Relaxed surfaces of CuGa5Te8 (P-42m)

Miller indices refer to the conventional cell with roughly a = 5.9 Å, c = 12.1 Å. A slab's termination, or an adsorbate's site, needn't be the most stable one. Unless it was free, the lattice is the bulk crystal's, which may come from another functional.

A (113) slab (4 Cu, 20 Ga and 32 Te atoms), relaxed in r2SCAN+rVV10 with the first 21 atoms held:
56
Lattice="8.3439 0 0 4.172 17.3052 0 0 0 25.6432" pbc="T T F"
Ga 8.344 1.109 10.786
Te 8.344 16.061 11.113
Te 4.172 15.833 11.331
Ga 2.086 4.733 11.56
Ga 6.258 4.733 11.56
Te 2.244 2.068 11.79
Te 6.1 2.068 11.79
Cu 8.344 8.253 12.226
Te 4.172 5.876 12.625
Te 8.344 5.743 12.751
Ga 6.258 11.773 12.892
Ga 10.43 11.773 12.892
Te 6.166 9.188 13.205
Te 10.521 9.188 13.205
Ga 8.344 15.397 13.667
Te 4.172 13.043 13.994
Te 8.344 12.815 14.212
Ga 2.086 1.716 14.441
Ga 6.258 1.716 14.441
Te 6.1 16.356 14.671
Te 10.588 16.356 14.671
Ga 4.172 4.95 7.105
Te 6.267 15.132 7.449
Te 10.421 15.132 7.449
Ga 2.162 0.279 7.802
Ga 6.182 0.279 7.802
Te 4.172 1.881 7.898
Te 8.344 1.786 8.164
Te 1.944 5.105 8.927
Te 6.4 5.105 8.927
Te 4.172 8.991 8.964
Ga 2.05 7.594 9.457
Ga 6.294 7.594 9.457
Te 8.344 9.123 9.679
Cu 4.172 11.301 9.965
Ga 6.255 14.786 10.041
Ga 10.433 14.786 10.041
Te 6.431 12.209 10.277
Te 10.257 12.209 10.277
Cu 4.172 5.09 14.966
Te 8.344 3.015 15.421
Te 4.172 2.684 15.655
Ga 6.22 8.881 15.835
Ga 10.468 8.881 15.835
Te 2.741 6.412 16.604
Te 5.603 6.412 16.604
Ga 4.172 12.59 16.657
Cu 8.344 1.321 17.134
Te 8.344 9.591 17.123
Te 4.172 10.01 17.109
Ga 6.356 15.822 17.409
Ga 10.332 15.822 17.409
Te 6.475 13.264 17.55
Te 10.213 13.264 17.55
Te 8.344 17.061 18.473
Te 4.172 16.747 18.628
